Relaxed structures from a DFT study of interstitial H in amorphous In-Ga-Zn oxide (In:Ga:Zn = 1:1:2)

They can include metastable forms and reference structures, such as a clean host or a free molecule. Learned potentials proposed many of the starting structures, and made any amorphous part.

A periodic cell (Ga18HIn18O90Zn36, charge +1), relaxed in r2SCAN:
163
Lattice="12.8108 0 0 0 12.8108 0 0 0 12.8108" pbc="T T T"
Ga 1.526 0.16 0.21
O 10.745 0.246 0.16
Zn 0.338 4.297 0.166
O 6.836 5.157 0.318
Ga 9.107 12.137 0.303
O 11.987 5.868 0.356
Ga 3.312 3.221 0.566
Zn 7.436 7.029 0.577
O 3.878 9.03 0.57
O 2.564 1.587 0.653
O 2.142 4.648 0.665
O 8.779 10.325 0.678
Zn 1.931 8.581 0.791
In 4.374 11.234 0.84
O 5.124 0.413 1.04
O 12.156 2.763 0.987
Ga 6.842 0.833 1.149
O 4.471 6.02 1.433
Ga 10.602 3.635 1.511
Ga 11.525 9.908 1.452
O 7.196 2.625 1.667
O 0.642 12.673 1.782
Ga 2.717 5.783 2.031
O 10.852 8.258 1.963
O 8.226 12.72 2.016
In 11.564 0.675 2.145
In 5.926 4.477 2.081
Zn 4.984 8.325 2.073
O 0.535 9.602 2.073
Zn 7.531 9.871 2.067
O 4.321 3.156 2.17
Zn 11.537 6.441 2.155
O 7.024 7.931 2.183
Zn 3.671 1.029 2.282
O 10.021 2.12 2.335
O 1.843 7.365 2.254
O 5.702 10.362 2.354
O 10.961 11.369 2.43
O 3.363 11.848 2.592
O 10.353 4.998 2.684
In 1.449 11.239 3.072
In 8.335 1.932 3.386
Zn 9.32 11.653 3.377
Ga 0.626 8.252 3.525
O 2.416 4.836 3.571
O 7.066 5.299 3.56
Zn 9.962 8.556 3.608
Zn 5.053 11.512 3.7
O 12.696 6.47 3.898
O 4.806 7.849 3.948
O 8.614 9.925 3.935
Zn 3.574 3.387 4.021
O 2.953 1.56 4.11
Zn 9.077 5.103 4.108
O 5.973 0.516 4.197
O 11.863 0.914 4.232
In 6.909 7.356 4.301
O 1.976 9.251 4.444
O 9.293 7.018 4.625
O 11.886 8.806 4.623
O 8.876 0.342 4.653
In 0.972 1.339 4.835
Ga 1.105 5.266 4.791
O 1.293 12.043 4.934
O 8.336 3.361 4.971
O 0.466 3.466 4.988
Ga 3.396 8.184 5.03
Zn 4.284 0.73 5.302
Zn 6.637 4.264 5.274
Ga 7.225 0.192 5.511
O 4.781 3.756 5.494
O 4.238 11.535 5.462
Zn 10.668 0.226 5.581
O 2.688 6.567 5.6
In 11.307 6.806 5.652
O 10.338 11.059 5.82
O 7.027 8.814 5.895
Ga 8.531 10.116 5.873
Zn 4.366 5.651 6.047
O 6.277 6.076 6.055
Ga 11.671 9.842 6.166
In 2.345 10.785 6.204
O 7.246 11.379 6.298
In 11.777 3.581 6.386
O 10.334 5.073 6.438
Zn 5.502 10.321 6.423
O 0.273 5.699 6.494
O 3.784 9.165 6.615
O 10.52 1.819 6.832
Zn 8.681 2.574 6.84
O 7.139 1.402 6.867
O 1.011 1.305 6.969
O 4.157 1.282 7.14
O 11.069 8.293 7.125
O 0.372 10.347 7.063
Zn 6.891 7.452 7.282
H 0.747 2.128 7.429
Zn 4.238 3.23 7.438
Zn 1.869 6.347 7.421
O 8.891 9.816 7.746
O 3.557 5.025 7.78
Zn 2.527 0.834 8.114
Zn 9.39 5.371 8.109
O 12.421 3.156 8.333
O 5.476 11.149 8.282
O 2.347 11.682 8.314
In 5.843 0.713 8.365
O 8.345 3.769 8.389
O 8.524 7.064 8.477
Ga 9.852 8.438 8.502
Zn 3.921 8.641 8.526
Zn 11.357 1.428 8.6
Ga 0.495 11.314 8.618
O 2.288 7.623 8.739
O 5.593 7.633 8.738
In 7.462 10.765 8.864
O 5.463 2.794 8.998
Zn 4.537 5.942 9.139
O 12.035 12.53 9.097
O 2.563 2.14 9.514
Zn 3.983 11.429 9.532
Ga 6.903 3.738 9.584
In 12.481 4.71 9.63
O 7.421 12.713 9.555
O 10.4 5.118 9.952
O 4.709 0.314 10.225
O 6.244 5.37 10.162
In 7.203 7.318 10.235
O 10.61 8.527 10.165
O 0.367 10.446 10.249
Zn 9.569 3.413 10.343
O 0.204 6.514 10.305
O 7.703 9.34 10.332
O 3.75 9.612 10.315
O 10.436 1.705 10.369
Zn 4.205 2.247 10.529
Ga 1.94 7.1 10.481
Zn 8.82 0.663 10.626
Zn 1.095 1.989 10.567
O 3.487 6.207 10.802
O 7.787 2.858 10.939
Zn 12.381 8.673 10.947
O 9.579 11.588 11.12
O 0.015 3.424 11.228
Zn 2.042 10.225 11.212
In 11.673 11.847 11.178
Zn 6.207 12.403 11.258
In 9.359 9.468 11.65
O 0.339 0.564 11.653
O 1.409 8.398 11.748
Ga 4.895 9.119 11.744
In 10.382 5.964 11.917
O 5.904 7.594 11.936
O 4.475 3.487 11.992
O 8.765 7.265 11.97
Zn 11.535 1.941 12.08
In 4.96 5.591 12.102
O 5.669 10.75 12.062
O 7.667 0.373 12.33
O 11.51 9.945 12.406
O 2.526 11.507 12.535
Zn 7.857 3.531 12.742
O 9.756 4.03 12.663

A periodic cell (Ga18HIn18O90Zn36, charge +1), relaxed in HSE06:
163
Lattice="12.8108 0 0 0 12.8108 0 0 0 12.8108" pbc="T T T"
Ga 1.53 0.154 0.215
O 10.746 0.24 0.162
Zn 0.313 4.287 0.177
O 6.82 5.154 0.324
O 11.951 5.854 0.337
Ga 9.123 12.125 0.322
O 2.575 1.581 0.637
Ga 3.303 3.224 0.571
Zn 7.399 7.037 0.57
O 3.879 9.05 0.575
O 2.112 4.622 0.694
O 8.776 10.318 0.655
Zn 1.937 8.572 0.789
In 4.373 11.256 0.824
O 5.144 0.41 1.048
O 12.144 2.747 0.993
Ga 6.861 0.82 1.159
O 4.447 5.962 1.417
Ga 11.542 9.905 1.449
Ga 10.596 3.608 1.524
O 7.198 2.611 1.688
O 0.647 12.67 1.784
Ga 2.702 5.773 2.034
O 10.876 8.264 1.972
O 8.233 12.704 2.021
In 11.572 0.661 2.139
In 5.911 4.469 2.071
Zn 11.531 6.434 2.146
Zn 4.997 8.427 2.103
O 0.548 9.614 2.086
Zn 7.548 9.879 2.077
O 4.316 3.15 2.173
O 1.828 7.354 2.246
O 7.018 7.943 2.19
Zn 3.671 1.038 2.276
O 5.713 10.397 2.336
O 10.031 2.098 2.357
O 10.955 11.369 2.402
O 3.36 11.854 2.572
O 10.351 4.984 2.67
In 1.459 11.249 3.072
In 8.347 1.94 3.393
Zn 9.341 11.657 3.395
O 7.047 5.307 3.539
Ga 0.627 8.255 3.527
O 2.404 4.842 3.586
Zn 9.981 8.551 3.617
Zn 5.054 11.552 3.681
O 12.686 6.477 3.89
O 4.804 7.89 3.95
O 8.632 9.925 3.923
Zn 3.561 3.385 4.02
O 2.933 1.562 4.116
Zn 9.061 5.119 4.07
O 5.967 0.533 4.212
O 11.877 0.877 4.22
In 6.88 7.355 4.292
O 1.976 9.251 4.444
O 9.333 7.002 4.624
O 11.896 8.803 4.636
O 8.87 0.356 4.654
In 0.96 1.339 4.836
Ga 1.066 5.25 4.769
O 1.305 12.046 4.925
O 8.33 3.371 4.961
O 0.42 3.46 4.982
Ga 3.396 8.199 5.039
Zn 4.266 0.729 5.309
Zn 6.631 4.277 5.254
O 4.216 11.537 5.441
Ga 7.222 0.197 5.51
O 4.782 3.752 5.485
Zn 10.665 0.242 5.581
O 2.719 6.584 5.599
In 11.309 6.81 5.663
O 10.33 11.057 5.816
O 7.055 8.79 5.873
Ga 8.519 10.111 5.86
Zn 4.367 5.642 6.047
O 6.277 6.083 6.034
Ga 11.665 9.845 6.167
In 2.336 10.79 6.196
O 7.222 11.364 6.239
In 11.786 3.6 6.418
Zn 5.484 10.351 6.419
O 10.368 5.09 6.495
O 0.287 5.708 6.466
O 3.776 9.19 6.616
O 10.533 1.836 6.833
Zn 8.685 2.584 6.838
O 7.168 1.378 6.887
O 1.034 1.336 6.96
O 11.054 8.304 7.122
O 0.365 10.364 7.056
O 4.182 1.273 7.152
Zn 6.898 7.447 7.272
H 0.76 2.146 7.424
Zn 4.261 3.227 7.43
Zn 1.889 6.343 7.401
O 8.87 9.828 7.74
O 3.573 5.018 7.779
Zn 2.539 0.841 8.11
Zn 9.393 5.382 8.141
O 12.432 3.175 8.348
O 5.497 11.152 8.279
O 2.35 11.685 8.306
In 5.865 0.722 8.38
O 8.341 3.777 8.402
O 8.522 7.077 8.491
Ga 9.839 8.457 8.498
Zn 3.926 8.648 8.524
Zn 11.37 1.429 8.6
Ga 0.504 11.313 8.617
O 2.318 7.601 8.737
O 5.599 7.634 8.73
In 7.458 10.753 8.876
O 5.472 2.797 8.996
Zn 4.523 5.952 9.148
O 12.063 12.538 9.107
O 2.56 2.111 9.537
Zn 3.999 11.438 9.52
Ga 6.892 3.755 9.59
O 7.434 12.694 9.556
In 12.455 4.698 9.675
O 10.387 5.102 9.991
O 4.736 0.317 10.217
O 6.241 5.384 10.165
In 7.188 7.33 10.233
O 10.604 8.559 10.152
O 0.371 10.443 10.242
Zn 9.534 3.386 10.312
O 0.221 6.505 10.264
O 7.711 9.337 10.334
O 3.755 9.625 10.315
O 10.429 1.701 10.359
Zn 4.208 2.248 10.527
Ga 1.944 7.091 10.472
Zn 8.853 0.606 10.628
Zn 1.088 1.973 10.581
O 3.482 6.197 10.815
O 7.76 2.877 10.944
Zn 12.38 8.666 10.936
O 9.613 11.572 11.118
O 0.011 3.407 11.239
Zn 2.042 10.213 11.213
In 11.691 11.829 11.177
Zn 6.225 12.409 11.266
In 9.367 9.466 11.644
O 0.336 0.544 11.665
O 1.415 8.386 11.741
Ga 4.886 9.129 11.75
O 5.888 7.599 11.927
O 4.456 3.496 11.996
In 10.316 5.915 11.956
O 8.754 7.261 11.972
Zn 11.527 1.925 12.081
In 4.952 5.588 12.104
O 5.656 10.758 12.055
O 7.69 0.365 12.34
O 11.524 9.944 12.407
O 2.529 11.51 12.527
Zn 7.837 3.522 12.748
O 9.735 3.998 12.693

A periodic cell (Ga18In18O90Zn36), relaxed in r2SCAN:
162
Lattice="12.8108 0 0 0 12.8108 0 0 0 12.8108" pbc="T T T"
Ga 1.499 0.214 0.103
O 10.726 0.239 0.146
Zn 0.311 4.28 0.285
O 6.837 5.148 0.286
Ga 9.097 12.117 0.3
O 11.97 5.877 0.363
O 3.879 9.067 0.549
Ga 3.294 3.229 0.551
Zn 7.366 7.05 0.558
O 2.519 1.611 0.671
O 2.125 4.653 0.71
O 8.777 10.304 0.653
Zn 1.934 8.567 0.786
In 4.36 11.267 0.798
O 5.105 0.436 1.036
O 12.134 2.716 1.048
Ga 6.834 0.808 1.147
O 4.488 6.009 1.404
Ga 11.501 9.86 1.426
Ga 10.57 3.564 1.577
O 7.182 2.605 1.665
O 0.615 12.614 1.659
Ga 2.755 5.794 2.042
O 10.808 8.227 1.959
O 8.2 12.673 2.023
In 11.554 0.633 2.115
O 4.319 3.164 2.146
In 5.934 4.467 2.055
Zn 4.997 8.433 2.069
O 0.518 9.564 2.05
Zn 7.563 9.885 2.081
Zn 11.53 6.426 2.173
O 7.016 7.948 2.177
Zn 3.626 1.023 2.259
O 1.865 7.364 2.259
O 5.728 10.415 2.325
O 9.976 2.056 2.377
O 10.945 11.326 2.39
O 3.352 11.835 2.559
O 10.331 4.986 2.668
In 1.423 11.233 3.004
In 8.277 1.873 3.411
Zn 9.362 11.63 3.411
O 7.068 5.293 3.541
Ga 0.644 8.239 3.533
O 2.487 4.878 3.607
Zn 10.011 8.495 3.669
Zn 5.056 11.559 3.665
O 12.698 6.449 3.886
O 4.824 7.921 3.923
O 8.643 9.881 3.924
Zn 3.591 3.373 4.002
O 2.953 1.556 4.077
Zn 9.074 5.057 4.096
O 6.03 0.569 4.204
O 11.856 0.782 4.174
In 6.887 7.343 4.278
O 1.988 9.271 4.42
O 11.906 8.769 4.611
O 8.889 0.304 4.681
Ga 1.05 5.168 4.702
O 9.377 6.926 4.687
In 0.942 1.322 4.781
O 0.335 3.45 4.766
O 1.299 12.03 4.864
O 8.334 3.348 4.973
Ga 3.423 8.24 5.025
Zn 4.303 0.78 5.29
Zn 6.642 4.246 5.269
O 4.258 11.59 5.421
O 4.79 3.744 5.481
Ga 7.244 0.188 5.55
Zn 10.7 0.22 5.608
O 2.783 6.642 5.615
In 11.348 6.657 5.711
O 10.346 11.011 5.809
O 7.049 8.787 5.864
Ga 8.541 10.088 5.86
Zn 4.384 5.649 6.016
O 6.299 6.064 6.031
Ga 11.684 9.79 6.151
In 2.344 10.844 6.176
O 7.249 11.353 6.293
Zn 5.493 10.366 6.402
O 0.412 5.585 6.463
In 12.149 3.358 6.599
O 10.568 4.909 6.616
O 3.798 9.247 6.603
O 0.717 1.541 6.821
Zn 8.748 2.574 6.837
O 7.149 1.407 6.893
O 10.541 1.771 6.871
O 0.381 10.321 7.039
O 4.066 1.299 7.128
O 11.081 8.233 7.106
Zn 6.917 7.437 7.26
Zn 4.202 3.231 7.432
Zn 1.94 6.338 7.386
O 8.868 9.789 7.735
O 3.581 5.029 7.763
Zn 2.215 1.082 7.888
Zn 9.444 5.342 8.103
O 2.28 11.82 8.233
O 5.438 11.189 8.262
In 5.785 0.729 8.352
O 8.348 3.76 8.4
O 8.532 7.03 8.456
Ga 9.85 8.416 8.47
Zn 3.955 8.696 8.503
Zn 11.356 1.369 8.616
Ga 0.48 11.305 8.59
O 12.354 3.157 8.669
O 2.349 7.63 8.706
O 5.606 7.643 8.708
In 7.432 10.765 8.838
O 5.434 2.802 8.984
Zn 4.531 5.971 9.12
O 11.952 12.442 9.067
Zn 3.874 11.531 9.446
O 2.501 2.137 9.473
O 7.392 12.711 9.539
Ga 6.879 3.733 9.571
In 12.373 4.833 9.788
O 10.295 5.157 10.061
O 6.231 5.373 10.146
O 10.589 8.574 10.124
O 4.687 0.334 10.224
Zn 9.542 3.377 10.248
O 0.192 6.668 10.248
In 7.205 7.311 10.213
O 0.381 10.434 10.226
O 7.665 9.342 10.313
O 3.762 9.673 10.275
O 10.406 1.682 10.387
Zn 0.904 2.154 10.355
Ga 1.964 7.153 10.448
Zn 4.119 2.246 10.489
Zn 8.8 0.636 10.618
O 3.466 6.193 10.784
O 7.762 2.852 10.924
Zn 12.377 8.649 10.91
O 9.566 11.581 11.115
Zn 2.048 10.246 11.197
In 11.667 11.839 11.165
Zn 6.187 12.41 11.228
O 12.777 3.506 11.34
O 0.303 0.624 11.554
In 9.345 9.468 11.616
O 1.451 8.424 11.743
Ga 4.899 9.153 11.708
O 5.875 7.601 11.902
O 4.431 3.488 11.957
O 8.724 7.279 11.973
Zn 11.518 1.956 12.086
In 4.95 5.583 12.076
In 10.261 5.9 12.061
O 5.693 10.761 12.063
O 7.654 0.361 12.328
O 11.508 9.918 12.38
O 2.55 11.584 12.449
Zn 7.835 3.483 12.731
O 9.73 3.958 12.737

A periodic cell (Ga18HIn18O90Zn36, charge -1), relaxed in r2SCAN:
163
Lattice="12.8108 0 0 0 12.8108 0 0 0 12.8108" pbc="T T T"
O 9.787 3.9 0.016
O 10.535 0.242 0.119
Ga 8.967 12.079 0.14
Zn 0.336 4.338 0.28
O 6.871 5.126 0.263
O 11.91 5.851 0.421
Ga 3.284 3.191 0.527
O 2.198 4.684 0.634
Zn 7.394 7.029 0.582
O 3.941 9.077 0.618
O 2.356 1.653 0.712
O 8.705 10.354 0.747
In 4.234 11.286 0.778
O 12.043 2.636 0.948
Zn 1.992 8.578 0.894
Ga 6.656 0.861 1.028
O 4.932 0.457 1.055
O 0.504 12.424 1.243
O 4.568 5.987 1.401
O 7.18 2.598 1.538
Ga 11.515 9.72 1.529
Ga 10.572 3.521 1.676
In 11.586 0.62 1.851
In 5.932 4.376 1.987
Ga 2.847 5.774 2.015
O 7.941 12.701 1.976
O 4.283 3.123 2.139
O 10.665 8.189 2.095
Zn 5.177 8.506 2.109
O 0.535 9.445 2.135
Zn 11.434 6.441 2.182
Zn 3.439 0.968 2.273
H 0.173 4.21 2.327
O 1.907 7.301 2.306
O 7.162 7.877 2.265
Zn 7.513 10.732 2.31
O 5.599 10.486 2.383
O 3.053 11.763 2.494
O 11.302 11.263 2.574
O 10.037 2.068 2.72
O 10.361 4.926 2.788
Zn 9.03 8.379 2.998
In 0.988 11.357 2.952
In 8.073 1.666 3.317
O 2.514 4.898 3.597
O 6.945 5.146 3.565
Ga 0.78 8.15 3.643
Ga 0.677 4.68 3.722
Zn 4.505 11.196 3.707
O 12.251 0.88 3.796
O 12.649 6.367 3.924
O 4.851 7.898 3.94
O 8.542 10.057 3.864
Zn 3.583 3.387 4.011
Zn 8.948 4.946 4.044
Zn 10.052 11.374 3.998
O 3.022 1.524 4.135
O 6.318 0.864 4.368
O 9.097 6.917 4.443
In 6.807 7.165 4.357
O 2.119 9.191 4.52
O 9.129 0.277 4.642
Zn 10.703 1.54 4.666
O 12.123 8.685 4.72
O 8.314 3.247 4.906
O 1.228 11.954 4.888
In 1.082 1.279 4.959
O 0.474 3.427 5.032
Ga 3.52 8.167 5.153
Zn 4.548 0.867 5.263
Zn 6.601 4.075 5.273
In 11.037 6.9 5.345
O 4.758 3.628 5.533
O 4.206 11.677 5.46
Ga 7.532 0.151 5.609
O 2.9 6.628 5.838
O 10.274 10.648 5.79
O 7.104 8.64 5.876
Ga 8.48 9.941 5.869
Zn 4.415 5.53 6.116
O 6.339 5.913 6.117
Ga 11.727 9.648 6.237
In 2.305 10.746 6.164
O 7.229 11.29 6.169
O 10.597 5.161 6.436
O 10.721 2.137 6.486
Zn 5.482 10.497 6.495
Zn 8.819 2.624 6.747
O 3.902 9.292 6.665
In 12.216 3.768 6.76
O 7.436 1.279 7.035
O 0.804 1.383 6.988
O 4.16 1.244 7.146
O 10.988 8.133 7.102
O 0.418 10.19 7.116
Zn 6.91 7.37 7.313
Zn 4.202 3.161 7.531
Zn 2.056 6.241 7.537
O 0.455 5.282 7.748
Zn 11.82 1.14 7.818
O 8.783 9.763 7.811
O 3.689 4.953 7.891
Zn 2.378 0.925 8.012
Zn 9.563 5.455 8.042
In 5.881 0.707 8.349
O 8.536 3.777 8.325
O 5.55 11.219 8.347
O 2.302 11.718 8.281
O 8.527 7.017 8.501
Ga 9.833 8.423 8.508
Zn 3.985 8.677 8.558
Ga 0.492 11.202 8.642
O 11.995 2.979 8.765
O 5.638 7.629 8.769
O 2.359 7.679 8.8
O 11.896 12.365 8.798
O 5.58 2.786 8.981
In 7.543 10.77 9.061
Zn 4.599 5.966 9.193
O 2.48 2.205 9.452
Ga 7.044 3.751 9.516
Zn 3.923 11.494 9.489
Zn 10.08 3.172 9.601
O 7.398 12.736 9.617
In 12.556 5.026 9.659
O 10.429 5.128 9.936
Zn 0.734 2.27 10.13
O 10.582 8.565 10.137
O 4.659 0.376 10.173
O 6.321 5.339 10.156
In 7.257 7.284 10.275
O 3.818 9.673 10.323
O 0.272 10.541 10.343
Zn 4.131 2.287 10.439
O 10.407 1.492 10.48
O 7.647 9.308 10.492
O 0.215 6.792 10.561
Ga 2.002 7.246 10.559
Zn 8.574 1.008 10.666
O 7.935 2.885 10.839
O 3.499 6.223 10.83
In 11.43 12.218 10.897
Zn 12.359 8.675 11.048
O 9.492 11.468 11.091
Zn 2.02 10.308 11.189
Zn 6.09 12.377 11.189
O 12.798 3.684 11.271
O 0.24 0.758 11.373
In 9.401 9.384 11.745
O 1.57 8.55 11.85
Ga 4.945 9.15 11.76
In 10.334 5.777 11.943
Zn 11.402 2.226 11.974
O 4.47 3.444 11.966
O 8.776 7.176 11.999
O 5.904 7.582 11.961
In 4.974 5.561 12.089
O 5.689 10.787 12.139
O 2.677 11.778 12.183
O 7.529 0.382 12.274
O 11.413 9.658 12.522
Zn 7.908 3.527 12.624
Ga 1.481 0.279 12.668

A periodic cell (Ga18HIn18O90Zn36, charge -1), relaxed in HSE06:
163
Lattice="12.8108 0 0 0 12.8108 0 0 0 12.8108" pbc="T T T"
O 9.761 3.894 0.023
O 10.539 0.271 0.133
Ga 8.998 12.079 0.129
Zn 0.309 4.345 0.26
O 6.848 5.125 0.276
O 11.872 5.843 0.403
Ga 3.27 3.203 0.524
O 2.163 4.67 0.648
Zn 7.38 7.029 0.572
O 3.945 9.088 0.631
O 2.371 1.649 0.681
O 8.705 10.366 0.727
In 4.234 11.295 0.767
Zn 1.998 8.575 0.899
Ga 6.667 0.852 1.041
O 12.033 2.643 0.953
O 4.945 0.447 1.06
O 0.505 12.455 1.258
O 4.535 5.948 1.389
Ga 11.517 9.705 1.541
O 7.161 2.592 1.56
Ga 10.559 3.514 1.671
In 11.584 0.627 1.86
In 5.911 4.37 1.985
Ga 2.82 5.762 2.015
O 7.94 12.712 2
O 4.266 3.127 2.134
O 10.68 8.186 2.134
Zn 5.198 8.547 2.133
O 0.539 9.448 2.147
Zn 11.424 6.427 2.176
Zn 3.434 0.976 2.255
O 1.888 7.291 2.303
O 7.161 7.866 2.267
Zn 7.524 10.748 2.307
H 0.125 4.184 2.358
O 5.604 10.511 2.379
O 3.046 11.766 2.469
O 11.303 11.262 2.562
O 10.023 2.071 2.721
O 10.342 4.918 2.772
In 0.991 11.356 2.928
Zn 9.029 8.368 3.008
In 8.07 1.662 3.327
O 2.487 4.891 3.596
O 6.924 5.141 3.553
Ga 0.778 8.144 3.65
Ga 0.654 4.675 3.738
Zn 4.483 11.214 3.688
O 12.242 0.898 3.796
O 8.553 10.058 3.849
O 12.637 6.362 3.935
Zn 3.561 3.385 4.008
Zn 8.932 4.94 4.025
O 4.864 7.917 3.956
Zn 10.056 11.374 3.997
O 3.011 1.52 4.129
O 6.327 0.888 4.395
O 9.106 6.896 4.436
In 6.806 7.155 4.352
O 2.121 9.175 4.526
O 9.13 0.284 4.65
Zn 10.693 1.562 4.661
O 12.134 8.669 4.74
In 1.077 1.268 4.944
O 8.304 3.249 4.912
O 1.224 11.943 4.853
O 0.468 3.427 5.056
Ga 3.529 8.172 5.164
Zn 4.542 0.879 5.269
Zn 6.588 4.078 5.258
In 11.026 6.909 5.346
O 4.172 11.688 5.442
O 4.747 3.622 5.524
Ga 7.538 0.146 5.613
O 2.919 6.635 5.847
O 10.27 10.635 5.783
O 7.171 8.592 5.859
Ga 8.475 9.94 5.854
Zn 4.418 5.521 6.124
O 6.337 5.91 6.105
In 2.284 10.744 6.142
O 7.202 11.272 6.11
Ga 11.722 9.645 6.237
O 10.729 2.16 6.481
O 10.614 5.191 6.464
Zn 5.443 10.563 6.503
O 3.895 9.315 6.661
Zn 8.818 2.618 6.752
In 12.208 3.8 6.763
O 0.841 1.327 6.963
O 7.469 1.242 7.06
O 10.97 8.144 7.099
O 0.412 10.204 7.104
O 4.198 1.237 7.161
Zn 6.92 7.36 7.307
Zn 4.23 3.16 7.531
Zn 2.068 6.23 7.539
Zn 11.857 1.142 7.77
O 0.467 5.271 7.773
O 8.772 9.787 7.806
O 3.708 4.95 7.898
Zn 2.407 0.912 8.006
Zn 9.563 5.463 8.066
O 8.552 3.768 8.348
O 2.311 11.702 8.278
In 5.909 0.718 8.374
O 5.573 11.234 8.354
O 8.529 7.029 8.514
Ga 9.819 8.445 8.503
Zn 3.99 8.68 8.552
Ga 0.503 11.203 8.636
O 12.021 2.973 8.742
O 5.646 7.631 8.763
O 2.384 7.662 8.806
O 11.919 12.377 8.779
O 5.602 2.791 8.979
In 7.543 10.766 9.067
Zn 4.602 5.972 9.206
O 2.49 2.183 9.454
Ga 7.055 3.759 9.532
Zn 3.938 11.502 9.487
Zn 10.134 3.163 9.564
O 7.413 12.72 9.634
In 12.563 5.037 9.671
O 10.449 5.12 9.947
Zn 0.745 2.271 10.123
O 10.579 8.585 10.123
O 4.684 0.377 10.177
O 6.336 5.351 10.157
In 7.249 7.301 10.274
O 3.818 9.679 10.319
O 0.268 10.546 10.332
Zn 4.14 2.287 10.439
O 10.4 1.498 10.478
O 7.673 9.313 10.488
O 0.236 6.794 10.558
Ga 2.015 7.25 10.561
Zn 8.563 1.031 10.681
O 3.506 6.224 10.843
In 11.431 12.25 10.847
O 7.877 2.87 10.87
Zn 12.356 8.668 11.041
O 9.541 11.467 11.105
Zn 2.011 10.305 11.184
Zn 6.108 12.377 11.204
O 12.797 3.679 11.252
O 0.234 0.753 11.37
In 9.419 9.386 11.74
Ga 4.923 9.15 11.768
In 10.294 5.751 11.946
O 1.588 8.548 11.851
Zn 11.412 2.199 11.984
O 4.447 3.462 11.963
O 8.77 7.168 11.991
O 5.894 7.589 11.951
In 4.973 5.563 12.092
O 5.666 10.784 12.129
O 2.66 11.769 12.192
O 7.545 0.367 12.295
O 11.408 9.595 12.542
Zn 7.884 3.521 12.646
Ga 1.474 0.276 12.668

A periodic cell (Ga18In18O90Zn36), relaxed in r2SCAN:
162
Lattice="12.8108 0 0 0 12.8108 0 0 0 12.8108" pbc="T T T"
O 9.81 3.882 0.104
O 10.534 0.378 0.236
Ga 9.015 12.125 0.242
Zn 0.335 4.32 0.277
O 6.906 5.105 0.274
O 11.927 5.826 0.508
Ga 3.299 3.167 0.556
Zn 7.401 7.02 0.61
O 3.929 9.03 0.642
O 2.388 1.623 0.742
O 2.164 4.629 0.693
O 8.775 10.371 0.818
In 4.249 11.234 0.81
Zn 1.972 8.578 0.923
Ga 6.66 0.849 1.048
O 4.95 0.396 1.095
O 12.106 2.733 1.094
O 0.52 12.453 1.316
O 4.573 5.98 1.37
O 7.195 2.58 1.566
Ga 11.485 9.736 1.579
Ga 10.587 3.553 1.787
In 11.637 0.68 1.945
In 5.96 4.383 1.998
Ga 2.844 5.79 1.975
O 7.938 12.686 2.017
O 4.353 3.079 2.122
Zn 5.141 8.424 2.133
O 10.705 8.172 2.197
O 0.524 9.463 2.158
Zn 3.453 0.906 2.285
Zn 11.484 6.429 2.26
O 1.889 7.293 2.337
O 7.148 7.849 2.309
Zn 7.509 10.703 2.328
O 5.603 10.397 2.425
O 3.069 11.705 2.528
O 11.318 11.291 2.636
O 10.027 2.091 2.798
O 10.434 4.947 2.928
In 1.005 11.362 2.999
Zn 9.035 8.348 3.053
In 8.058 1.651 3.358
O 2.704 4.855 3.54
O 6.947 5.138 3.604
Ga 0.706 8.204 3.645
Zn 4.51 11.131 3.736
O 12.303 1.037 3.873
O 8.536 10.036 3.906
Zn 3.7 3.289 3.976
O 4.74 7.739 3.96
Zn 10.042 11.365 4.041
Zn 8.96 4.946 4.136
O 12.801 6.382 4.077
O 3.079 1.465 4.153
O 6.317 0.826 4.421
In 6.763 7.16 4.382
O 9.058 6.927 4.533
O 2.058 9.161 4.556
O 9.126 0.272 4.685
Zn 10.682 1.541 4.714
Ga 1.365 5.277 4.676
O 12.039 8.703 4.724
O 1.258 11.98 4.926
In 1.156 1.333 5.008
O 8.289 3.247 4.96
Ga 3.4 8.063 5.145
O 0.78 3.649 5.247
Zn 4.556 0.759 5.317
Zn 6.584 4.084 5.312
In 11.028 6.894 5.399
O 4.225 11.563 5.506
O 4.74 3.634 5.576
Ga 7.539 0.137 5.667
O 2.584 6.439 5.739
O 10.252 10.664 5.844
O 6.973 8.692 5.89
Ga 8.461 9.936 5.888
Zn 4.349 5.516 6.11
O 6.247 5.947 6.139
In 2.301 10.717 6.195
Ga 11.7 9.652 6.268
O 7.236 11.288 6.267
O 10.722 2.147 6.523
O 10.576 5.141 6.453
Zn 5.505 10.322 6.468
O 3.837 9.121 6.652
Zn 8.81 2.618 6.79
In 12.208 3.752 6.794
O 0.797 1.405 7.016
O 7.431 1.273 7.087
O 11.006 8.123 7.145
O 0.408 10.175 7.13
O 4.15 1.219 7.176
Zn 6.905 7.382 7.334
Zn 4.212 3.153 7.553
Zn 2.031 6.203 7.706
Zn 11.818 1.14 7.847
O 0.382 5.328 7.778
O 8.745 9.674 7.801
O 3.68 4.988 7.889
Zn 2.361 0.912 8.05
Zn 9.556 5.427 8.078
O 5.476 11.11 8.325
O 2.295 11.697 8.296
In 5.873 0.68 8.382
O 8.529 3.762 8.364
O 8.521 6.994 8.513
Ga 9.839 8.396 8.543
Zn 3.997 8.677 8.601
Ga 0.487 11.179 8.663
O 11.979 2.982 8.799
O 5.654 7.637 8.811
O 2.358 7.684 8.847
O 11.911 12.366 8.819
O 5.564 2.773 9.008
In 7.453 10.69 8.992
Zn 4.628 5.969 9.214
O 2.461 2.186 9.494
Zn 3.908 11.469 9.511
Ga 7.044 3.716 9.557
O 7.385 12.646 9.627
Zn 10.057 3.153 9.673
In 12.507 5.008 9.699
O 10.392 5.119 10.005
O 4.674 0.332 10.199
Zn 0.714 2.261 10.188
O 6.332 5.324 10.172
O 10.587 8.58 10.165
In 7.292 7.277 10.311
O 3.805 9.649 10.362
O 0.27 10.534 10.37
O 10.414 1.478 10.539
Zn 4.122 2.244 10.471
O 7.687 9.311 10.497
O 0.218 6.755 10.615
Ga 2.002 7.225 10.609
Zn 8.59 0.914 10.675
O 3.509 6.206 10.845
O 7.954 2.835 10.863
In 11.463 12.256 10.912
Zn 12.355 8.662 11.086
Zn 2.011 10.294 11.217
O 9.554 11.526 11.209
Zn 6.115 12.311 11.219
O 12.731 3.655 11.309
O 0.25 0.754 11.436
Ga 4.932 9.108 11.789
In 9.412 9.425 11.772
O 1.555 8.536 11.88
O 4.458 3.429 11.975
In 10.342 5.769 12.017
O 8.797 7.183 12.047
O 5.924 7.561 11.978
Zn 11.336 2.233 12.11
In 5.009 5.529 12.08
O 5.698 10.732 12.175
O 2.674 11.739 12.238
O 7.536 0.352 12.305
O 11.414 9.618 12.577
Ga 1.495 0.255 12.713
Zn 7.936 3.481 12.651
